Relaxed structures: VAu8

Films of VAu8 with (110) faces were cut to different thicknesses. Each has the bulk's composition, and bare surfaces. Indices refer to the conventional cell of the ordered crystal (I4/mmm). On the cubic axes of the simpler crystal in which V and Au aren't told apart, (110) is of the type {100}. The in-plane lattice was held at the bulk's, and all atoms relaxed.

VAu8 (I4/mmm), spin-polarized, not the ground state, relaxed in PBEsol:
{"group": "I4/mmm", "cell": {"a": 8.702, "c": 3.989}, "sites": [["Au", "8h", 0.1625, 0.1625, 0.5], ["Au", "8i", 0, 0.33, 0], ["V", "2a", 0, 0, 0]]}

The (110) surface of VAu8 (I4/mmm), 6.2 Å film, spin-polarized, not the ground state, relaxed in r2SCAN:
9
Lattice="6.5581 0.022 0 -1.234 3.8073 0 0 0 17.0607" pbc="T T F"
Au 0 0 6.5
Au 4.026 1.305 6.527
Au 1.298 2.525 6.527
Au 1.944 0.63 8.53
V -0.617 1.904 8.53
Au 3.38 3.199 8.53
Au 4.026 1.305 10.534
Au 1.298 2.525 10.534
Au 0 0 10.561

The (110) surface of VAu8 (I4/mmm), 6.2 Å film, spin-polarized, not the ground state, relaxed in PBEsol:
9
Lattice="6.4684 -0.0004 0 -1.2301 3.7951 0 0 0 17.0607" pbc="T T F"
Au 0 0 6.542
Au 3.956 1.282 6.56
Au 1.283 2.513 6.56
Au 1.915 0.621 8.53
V -0.615 1.898 8.53
Au 3.324 3.174 8.53
Au 0 0 10.519
Au 3.956 1.282 10.501
Au 1.283 2.513 10.501

The (110) surface of VAu8 (I4/mmm), 12.3 Å film, spin-polarized, not the ground state, relaxed in r2SCAN:
18
Lattice="6.5581 0.022 0 -1.234 3.8073 0 0 0 23.2142" pbc="T T F"
Au 0 0 6.432
Au 4.007 1.299 6.497
Au 1.317 2.531 6.497
V -0.617 1.904 8.422
Au 1.937 0.628 8.507
Au 3.387 3.201 8.507
Au 0 0 10.492
Au 3.995 1.295 10.55
Au 1.329 2.534 10.55
Au 1.946 0.631 12.664
Au -0.617 1.904 12.722
Au 3.378 3.199 12.664
Au 4.004 1.298 14.707
Au 1.32 2.532 14.707
V 0 0 14.792
Au 1.934 0.627 16.718
Au 3.39 3.202 16.718
Au -0.617 1.904 16.783

The (110) surface of VAu8 (I4/mmm), 12.3 Å film, spin-polarized, not the ground state, relaxed in PBEsol:
18
Lattice="6.4684 -0.0004 0 -1.2301 3.7951 0 0 0 23.2142" pbc="T T F"
Au 0 0 6.516
Au 3.943 1.278 6.567
Au 1.295 2.517 6.567
V -0.615 1.898 8.466
Au 1.907 0.618 8.55
Au 3.331 3.177 8.55
Au 0 0 10.519
Au 3.934 1.275 10.563
Au 1.305 2.52 10.563
Au 1.92 0.622 12.651
Au -0.615 1.898 12.695
Au 3.319 3.173 12.651
V 0 0 14.748
Au 3.946 1.279 14.664
Au 1.292 2.516 14.664
Au 1.911 0.619 16.647
Au 3.328 3.175 16.647
Au -0.615 1.898 16.698

The (110) surface of VAu8 (I4/mmm), 18.5 Å film, spin-polarized, not the ground state, relaxed in r2SCAN:
27
Lattice="6.5581 0.022 0 -1.234 3.8073 0 0 0 29.3678" pbc="T T F"
Au 0 0 6.384
Au 4.003 1.297 6.448
Au 1.321 2.532 6.448
V -0.617 1.904 8.369
Au 1.938 0.628 8.459
Au 3.386 3.201 8.459
Au 0 0 10.442
Au 3.995 1.295 10.503
Au 1.329 2.534 10.503
Au 1.958 0.635 12.624
Au 3.366 3.195 12.624
Au -0.617 1.904 12.652
V 0 0 14.684
Au 4.012 1.3 14.684
Au 1.312 2.529 14.684
Au 1.958 0.635 16.744
Au -0.617 1.904 16.715
Au 3.366 3.195 16.744
Au 0 0 18.926
Au 3.995 1.295 18.865
Au 1.329 2.534 18.865
Au 1.938 0.628 20.909
Au 3.386 3.201 20.909
V -0.617 1.904 20.999
Au 4.003 1.297 22.92
Au 1.321 2.532 22.92
Au 0 0 22.984

The (110) surface of VAu8 (I4/mmm), 18.5 Å film, spin-polarized, not the ground state, relaxed in PBEsol:
27
Lattice="6.4684 -0.0004 0 -1.2301 3.7951 0 0 0 29.3678" pbc="T T F"
Au 0 0 6.513
Au 3.939 1.277 6.563
Au 1.299 2.518 6.563
Au 1.905 0.617 8.549
V -0.615 1.898 8.458
Au 3.333 3.177 8.549
Au 0 0 10.518
Au 3.935 1.275 10.559
Au 1.303 2.519 10.559
Au 1.932 0.626 12.65
Au -0.615 1.898 12.682
Au 3.306 3.168 12.65
V 0 0 14.684
Au 3.949 1.28 14.684
Au 1.29 2.515 14.684
Au 1.932 0.626 16.717
Au -0.615 1.898 16.686
Au 3.306 3.168 16.717
Au 0 0 18.85
Au 3.935 1.275 18.809
Au 1.303 2.519 18.809
Au 1.905 0.617 20.819
Au 3.333 3.177 20.819
V -0.615 1.898 20.909
Au 3.939 1.277 22.805
Au 1.299 2.518 22.805
Au 0 0 22.854
